Relaxed structures: I41/amd Sn(110) on P21212 Pd7Se4(110)

10 cells of Sn(110) on 2 of Pd7Se4(110), with [1-12] along [001]; the film is strained by +3.6% and −2.9% in the plane and +0.1% along its normal. The learned potential PET-MAD placed the film on the substrate, for up to three pairs of terminations. DFT then relaxed up to 6 Å on each side of the interface, with the rest of the substrate held and the rest of the film rigid, and the same atoms of each slab alone.

The interface (Pd56Se32Sn60), relaxed in r2SCAN+rVV10:
148
Lattice="10.6299 0 0 0 12.4453 0 0 0 35.84" pbc="T T F"
Pd 1.178 9.788 6.677
Pd 6.493 9.788 6.677
Pd 2.678 11.949 7.149
Pd 7.993 11.949 7.149
Se 4.433 5.32 7.249
Se 9.748 5.32 7.249
Se 3.655 1.727 7.517
Se 8.97 1.727 7.517
Pd 1.064 1.611 7.746
Pd 6.379 1.611 7.746
Se 1.894 7.728 7.666
Se 7.209 7.728 7.666
Pd 4.364 7.764 7.658
Pd 9.679 7.764 7.658
Se 4.386 10.35 7.677
Se 9.7 10.35 7.677
Pd 2.757 3.932 8.396
Pd 8.072 3.932 8.396
Pd 0.819 5.816 8.892
Pd 6.134 5.816 8.892
Pd 0.759 11.494 9.025
Pd 6.074 11.494 9.025
Pd 2.699 9.447 9.346
Pd 8.014 9.447 9.346
Pd 4.478 1.206 9.834
Pd 9.793 1.206 9.834
Se 1.008 2.882 9.876
Se 6.322 2.882 9.876
Pd 4.469 4.262 10.507
Pd 9.784 4.262 10.507
Se 2.679 5.883 10.488
Se 7.994 5.883 10.488
Pd 4.482 7.505 10.497
Pd 9.797 7.505 10.497
Se 2.651 12.11 10.452
Se 7.966 12.11 10.452
Se 0.983 8.985 11.057
Se 6.298 8.985 11.057
Pd 4.493 10.649 11.105
Pd 9.807 10.649 11.105
Pd 2.662 2.355 11.588
Pd 7.976 2.355 11.588
Pd 0.861 0.296 11.955
Pd 6.176 0.296 11.955
Pd 0.792 5.85 12.028
Pd 6.107 5.85 12.028
Pd 2.636 7.915 12.525
Pd 7.944 7.89 12.543
Se 4.376 1.393 13.079
Se 9.633 1.371 13.054
Se 1.726 3.933 13.337
Pd 4.42 3.913 13.369
Se 7.063 3.929 13.41
Pd 9.67 3.959 13.39
Se 3.557 10.143 13.385
Pd 6.227 10.133 13.384
Se 8.915 10.105 13.405
Pd 0.886 10.155 13.384
Se 9.687 6.547 13.623
Se 4.4 6.589 13.58
Pd 7.931 12.375 14.047
Pd 2.628 12.428 14.096
Pd 6.133 1.936 14.738
Pd 0.695 2.004 14.659
Pd 0.908 7.675 14.739
Pd 6.199 7.663 14.774
Pd 2.732 5.569 15.017
Pd 8.012 5.564 15.17
Se 6.438 11.229 15.612
Se 0.989 11.319 15.573
Pd 4.48 9.737 15.912
Pd 9.81 9.728 16.011
Pd 4.505 0.169 16.101
Pd 9.676 0.274 16.109
Se 2.629 1.827 16.099
Pd 4.374 3.505 16.301
Se 7.93 1.988 16.427
Pd 9.782 3.589 16.398
Se 8.024 8.102 16.37
Se 2.628 8.216 16.398
Se 1.092 5.022 16.689
Se 6.228 4.988 16.785
Pd 4.513 6.724 16.823
Pd 10.018 6.778 16.816
Sn 5.944 8.725 17.992
Sn 3.21 11.071 18.006
Sn 8.455 11.081 18.065
Sn 5.045 1.546 18.276
Sn 10.414 1.73 18.282
Sn 0.618 8.633 18.301
Pd 0.523 11.354 18.275
Pd 2.359 1.203 18.591
Sn 2.785 3.922 18.555
Sn 9.291 5.107 18.654
Pd 7.628 1.186 18.93
Pd 5.831 11.325 18.859
Sn 6.68 3.865 19.305
Sn 4.433 6.425 19.456
Sn 8.949 8.876 20.737
Sn 2.207 7.775 20.83
Sn 4.64 9.887 20.847
Sn 9.048 2.516 20.915
Sn 7.073 6.539 20.878
Sn 0.456 11.295 20.914
Sn 0.48 5.058 20.954
Sn 6.759 0.025 21.146
Sn 2.554 1.256 21.157
Sn 4.515 3.763 21.417
Sn 8.705 5.101 22.935
Sn 4.521 6.413 22.87
Sn 0.013 7.556 22.919
Sn 6.618 8.88 22.88
Sn 2.354 10.111 22.898
Sn 8.721 11.219 22.88
Sn 4.448 0.071 22.97
Sn 0.111 1.255 22.96
Sn 6.729 2.657 22.979
Sn 2.009 3.708 23.045
Sn 7.787 0.845 25.052
Sn 3.536 2.089 25.052
Sn 9.913 3.334 25.052
Sn 5.662 4.578 25.052
Sn 1.409 5.823 25.052
Sn 7.787 7.067 25.052
Sn 3.536 8.312 25.052
Sn 9.913 9.556 25.052
Sn 5.662 10.801 25.052
Sn 1.409 12.045 25.052
Sn 9.906 0.209 27.139
Sn 5.654 1.454 27.139
Sn 1.402 2.698 27.139
Sn 7.78 3.942 27.139
Sn 3.528 5.187 27.139
Sn 9.906 6.432 27.139
Sn 5.654 7.676 27.139
Sn 1.402 8.921 27.139
Sn 7.78 10.165 27.139
Sn 3.528 11.41 27.139
Sn 2.492 0.846 29.181
Sn 8.87 2.091 29.181
Sn 4.618 3.335 29.181
Sn 0.366 4.58 29.181
Sn 6.744 5.824 29.181
Sn 2.492 7.069 29.181
Sn 8.87 8.313 29.181
Sn 4.618 9.558 29.181
Sn 0.366 10.802 29.181
Sn 6.744 12.047 29.181

The strained slab of I41/amd Sn(110) alone (Sn60), relaxed in r2SCAN+rVV10:
60
Lattice="10.6299 0 0 0 12.4453 0 0 0 24" pbc="T T F"
Sn 4.964 1.377 6.85
Sn 0.715 2.621 6.848
Sn 7.092 3.866 6.849
Sn 2.84 5.108 6.849
Sn 9.219 6.354 6.848
Sn 4.964 7.599 6.847
Sn 0.715 8.843 6.848
Sn 7.091 10.088 6.85
Sn 2.84 11.334 6.849
Sn 9.215 0.131 6.85
Sn 6.746 0.031 8.796
Sn 2.495 1.276 8.796
Sn 8.875 2.52 8.794
Sn 4.623 3.765 8.796
Sn 0.37 5.008 8.795
Sn 6.748 6.255 8.793
Sn 2.495 7.496 8.795
Sn 8.875 8.742 8.793
Sn 4.621 9.987 8.795
Sn 0.371 11.232 8.794
Sn 4.222 0.018 10.948
Sn 10.6 1.263 10.948
Sn 6.35 2.508 10.948
Sn 2.096 3.752 10.948
Sn 8.474 4.997 10.947
Sn 4.222 6.241 10.947
Sn 10.6 7.486 10.948
Sn 6.348 8.73 10.948
Sn 2.097 9.975 10.947
Sn 8.475 11.22 10.947
Sn 7.92 0.947 13
Sn 3.668 2.191 13
Sn 10.046 3.436 13
Sn 5.794 4.68 13
Sn 1.542 5.925 13
Sn 7.92 7.169 13
Sn 3.668 8.414 13
Sn 10.046 9.658 13
Sn 5.794 10.903 13
Sn 1.542 12.147 13
Sn 10.038 0.311 15.087
Sn 5.787 1.555 15.087
Sn 1.535 2.8 15.087
Sn 7.912 4.044 15.087
Sn 3.661 5.289 15.087
Sn 10.038 6.533 15.087
Sn 5.787 7.778 15.087
Sn 1.535 9.022 15.087
Sn 7.912 10.267 15.087
Sn 3.661 11.511 15.087
Sn 2.624 0.948 17.13
Sn 9.002 2.192 17.13
Sn 4.75 3.437 17.13
Sn 0.498 4.681 17.13
Sn 6.876 5.926 17.13
Sn 2.624 7.17 17.13
Sn 9.002 8.415 17.13
Sn 4.75 9.659 17.13
Sn 0.498 10.904 17.13
Sn 6.876 12.149 17.13

The interface (Pd56Se32Sn60), relaxed in r2SCAN+rVV10:
148
Lattice="10.6299 0 0 0 12.4453 0 0 0 35.84" pbc="T T F"
Pd 2.587 9.31 6.792
Pd 7.901 9.31 6.792
Se 2.456 5.783 7.038
Se 7.771 5.783 7.038
Se 0.71 2.692 7.066
Se 6.025 2.692 7.066
Pd 4.322 1.007 7.232
Pd 9.637 1.007 7.232
Se 2.497 11.803 7.154
Se 7.812 11.803 7.154
Pd 4.289 4.268 7.55
Pd 9.604 4.268 7.55
Pd 4.252 7.266 7.549
Pd 9.567 7.266 7.549
Pd 4.485 10.695 8.111
Pd 9.8 10.695 8.111
Se 0.733 8.797 8.175
Se 6.048 8.797 8.175
Pd 2.527 2.41 8.681
Pd 7.842 2.41 8.681
Pd 0.977 0.165 8.891
Pd 6.292 0.165 8.891
Pd 0.838 5.843 8.889
Pd 6.153 5.843 8.889
Pd 2.568 7.871 9.571
Pd 7.883 7.871 9.571
Se 4.388 1.319 10.005
Se 9.703 1.319 10.005
Pd 4.383 3.916 10.362
Pd 9.698 3.916 10.362
Se 1.686 3.994 10.363
Se 7.001 3.994 10.363
Pd 0.895 10.131 10.351
Se 3.541 10.144 10.351
Pd 6.21 10.131 10.351
Se 8.856 10.144 10.351
Se 4.357 6.463 10.544
Se 9.672 6.463 10.544
Pd 2.657 12.401 11.104
Pd 7.972 12.401 11.104
Pd 0.792 1.997 11.629
Pd 6.107 1.997 11.629
Pd 0.861 7.551 11.701
Pd 6.176 7.551 11.701
Pd 2.714 5.528 12.107
Pd 8.057 5.531 12.137
Se 0.894 11.409 12.538
Se 6.193 11.43 12.508
Pd 4.468 9.644 12.619
Pd 9.817 9.602 12.62
Pd 4.387 0.423 13.231
Pd 9.716 0.42 13.184
Se 7.949 2.058 13.23
Pd 4.454 3.623 13.217
Se 2.631 8.149 13.228
Se 8.024 8.053 13.207
Se 2.594 2.033 13.281
Pd 9.801 3.609 13.262
Se 1.056 5.013 13.806
Se 6.377 5.001 13.817
Pd 4.619 6.733 13.776
Pd 9.953 6.709 13.94
Pd 7.942 10.916 14.1
Pd 2.576 10.891 14.201
Pd 6.262 8.842 14.653
Pd 6.093 2.11 14.843
Pd 0.851 8.857 14.778
Pd 0.696 1.943 14.876
Pd 2.624 3.858 15.297
Pd 8.103 4.118 15.378
Se 4.264 9.864 15.61
Se 9.466 9.912 15.693
Se 6.94 12.411 15.868
Se 3.98 5.946 16.039
Pd 6.482 6.458 16.145
Se 1.61 12.332 16.107
Pd 4.352 12.322 16.104
Pd 9.635 12.36 16.099
Pd 1.454 6.461 16.199
Se 9.547 6.205 16.416
Se 4.196 2.354 16.511
Se 9.512 2.423 16.596
Pd 6.12 3.835 17.23
Pd 0.715 3.953 17.34
Sn 6.694 8.86 17.334
Pd 3.721 8.108 17.507
Sn 1.077 8.856 17.517
Sn 7.305 1.746 18.257
Pd 6.557 11.536 18.253
Sn 1.948 1.863 18.435
Sn 3.925 10.786 18.386
Sn 9.199 10.878 18.447
Sn 7.437 5.786 18.522
Pd 9.105 8.062 18.515
Sn 2.428 5.7 18.577
Pd 1.264 11.57 18.617
Sn 4.665 3.917 19.401
Sn 9.989 4.527 19.517
Sn 3.782 7.978 20.216
Sn 0.414 7.178 20.364
Sn 10.61 0.418 20.7
Sn 4.25 1.225 20.707
Sn 1.799 10.168 20.874
Sn 6.276 11.281 20.877
Sn 8.313 2.451 20.999
Sn 8.325 8.657 20.988
Sn 1.834 3.555 21.179
Sn 5.971 6.003 21.154
Sn 1.967 1.058 22.82
Sn 5.901 2.523 22.837
Sn 8.411 6.103 22.815
Sn 5.891 8.725 22.801
Sn 10.207 9.982 22.836
Sn 3.909 11.128 22.804
Sn 8.272 12.318 22.814
Sn 3.84 4.936 22.919
Sn 1.909 7.287 22.893
Sn 10.13 3.745 22.97
Sn 5.101 0.477 24.952
Sn 9.353 1.722 24.952
Sn 2.975 2.966 24.952
Sn 7.227 4.211 24.952
Sn 0.849 5.455 24.952
Sn 5.101 6.7 24.952
Sn 9.353 7.945 24.952
Sn 2.975 9.189 24.952
Sn 7.227 10.434 24.952
Sn 0.849 11.678 24.952
Sn 7.22 1.113 27.038
Sn 0.842 2.358 27.038
Sn 5.094 3.602 27.038
Sn 9.346 4.847 27.038
Sn 2.968 6.091 27.038
Sn 7.22 7.336 27.038
Sn 0.842 8.58 27.038
Sn 5.094 9.825 27.038
Sn 9.346 11.069 27.038
Sn 2.968 12.314 27.038
Sn 10.435 0.476 29.081
Sn 4.058 1.721 29.081
Sn 8.309 2.965 29.081
Sn 1.931 4.21 29.081
Sn 6.183 5.454 29.081
Sn 10.435 6.699 29.081
Sn 4.058 7.943 29.081
Sn 8.309 9.188 29.081
Sn 1.931 10.432 29.081
Sn 6.183 11.677 29.081

The interface (Pd56Se32Sn60), relaxed in r2SCAN+rVV10:
148
Lattice="10.6299 0 0 0 12.4453 0 0 0 35.84" pbc="T T F"
Pd 0.535 11.546 6.647
Pd 5.85 11.546 6.647
Pd 2.532 9.437 7.122
Pd 7.847 9.437 7.122
Se 0.867 2.816 7.389
Se 6.182 2.816 7.389
Pd 4.426 1.214 7.497
Pd 9.741 1.214 7.497
Se 2.503 5.765 7.526
Se 7.818 5.765 7.526
Se 2.653 11.959 7.693
Se 7.968 11.959 7.693
Pd 4.342 4.252 7.965
Pd 9.657 4.252 7.965
Pd 4.244 7.334 7.955
Pd 9.559 7.334 7.955
Se 0.796 8.77 8.597
Se 6.111 8.77 8.597
Pd 4.481 10.6 8.664
Pd 9.796 10.6 8.664
Pd 2.57 2.409 9.089
Pd 7.885 2.409 9.089
Pd 0.948 0.219 9.344
Pd 6.263 0.219 9.344
Pd 0.831 5.867 9.329
Pd 6.146 5.867 9.329
Pd 2.595 7.863 10.018
Pd 7.91 7.863 10.018
Se 4.377 1.333 10.477
Se 9.692 1.333 10.477
Pd 4.387 3.924 10.81
Pd 9.702 3.924 10.81
Se 1.697 3.995 10.797
Se 7.012 3.995 10.797
Pd 0.928 10.122 10.818
Se 3.493 10.133 10.841
Pd 6.243 10.122 10.818
Se 8.807 10.133 10.841
Se 4.365 6.459 11.002
Se 9.68 6.459 11.002
Pd 2.641 12.415 11.561
Pd 7.956 12.415 11.561
Pd 0.792 1.997 12.083
Pd 6.107 1.997 12.083
Pd 0.861 7.551 12.156
Pd 6.176 7.551 12.156
Pd 2.72 5.534 12.564
Pd 8.023 5.529 12.563
Se 0.947 11.365 13.015
Pd 4.548 9.608 13.144
Pd 9.846 9.597 13.104
Se 6.293 11.337 13.055
Pd 4.467 0.35 13.642
Se 2.683 1.986 13.604
Pd 9.713 3.601 13.637
Se 2.652 8.167 13.635
Pd 9.724 0.336 13.65
Se 7.928 1.969 13.689
Pd 4.446 3.625 13.671
Se 7.872 8.256 13.781
Se 0.896 5.085 14.118
Se 6.282 5.08 14.215
Pd 4.567 6.805 14.281
Pd 9.783 6.826 14.257
Pd 7.997 10.801 14.747
Pd 2.668 10.905 14.69
Pd 0.777 2.046 15.128
Pd 0.96 8.854 15.201
Pd 6.047 2.018 15.268
Pd 6.199 8.741 15.502
Pd 2.549 4.039 15.684
Pd 7.936 4.034 15.709
Se 9.832 10.108 16.233
Se 4.165 9.823 16.33
Se 1.698 0.107 16.406
Se 7.088 12.437 16.449
Pd 0.847 6.291 16.508
Se 3.355 6.352 16.461
Se 8.912 6.293 16.643
Pd 4.285 12.421 16.633
Pd 9.724 0.104 16.799
Se 4.173 2.531 16.849
Se 9.691 2.65 16.808
Pd 6.111 6.07 16.775
Pd 2.356 8.539 17.704
Pd 8.372 8.704 17.653
Sn 6.488 3.549 17.906
Sn 1.236 4.036 18.037
Pd 6.083 10.492 17.96
Sn 0.131 7.574 18.734
Sn 6.181 7.892 18.749
Sn 2.975 10.922 18.77
Sn 0.762 1.071 18.943
Sn 4.298 5.563 18.868
Pd 0.276 10.341 18.873
Sn 8.405 11.255 18.935
Sn 5.377 0.616 19.066
Sn 8.874 5.034 19.298
Sn 3.249 7.918 20.392
Sn 5.298 10.217 20.738
Sn 3.291 1.84 20.884
Sn 9.745 2.713 20.903
Sn 1.07 5.518 20.977
Sn 9.652 9.149 21.093
Sn 7.566 0.673 21.161
Sn 5.434 3.99 21.155
Sn 7.359 6.763 21.195
Sn 0.937 11.609 21.27
Sn 4.939 6.792 22.916
Sn 1.192 8.248 22.905
Sn 3.175 10.686 22.948
Sn 5.092 0.624 22.955
Sn 1.065 1.982 22.967
Sn 7.603 3.307 23.035
Sn 3.023 4.387 23.015
Sn 9.484 5.687 22.996
Sn 7.219 9.374 22.958
Sn 9.243 11.732 23.092
Sn 2.137 0.14 25.084
Sn 8.515 1.385 25.084
Sn 4.263 2.63 25.084
Sn 0.011 3.874 25.084
Sn 6.389 5.119 25.084
Sn 2.137 6.363 25.084
Sn 8.515 7.608 25.084
Sn 4.263 8.852 25.084
Sn 0.011 10.097 25.084
Sn 6.389 11.341 25.084
Sn 0.004 0.749 27.171
Sn 6.382 1.994 27.171
Sn 2.13 3.238 27.171
Sn 8.508 4.483 27.171
Sn 4.256 5.727 27.171
Sn 0.004 6.972 27.171
Sn 6.382 8.216 27.171
Sn 2.13 9.461 27.171
Sn 8.508 10.705 27.171
Sn 4.256 11.95 27.171
Sn 7.471 0.142 29.214
Sn 3.219 1.386 29.214
Sn 9.597 2.631 29.214
Sn 5.345 3.875 29.214
Sn 1.093 5.12 29.214
Sn 7.471 6.364 29.214
Sn 3.219 7.609 29.214
Sn 9.597 8.853 29.214
Sn 5.345 10.098 29.214
Sn 1.093 11.342 29.214
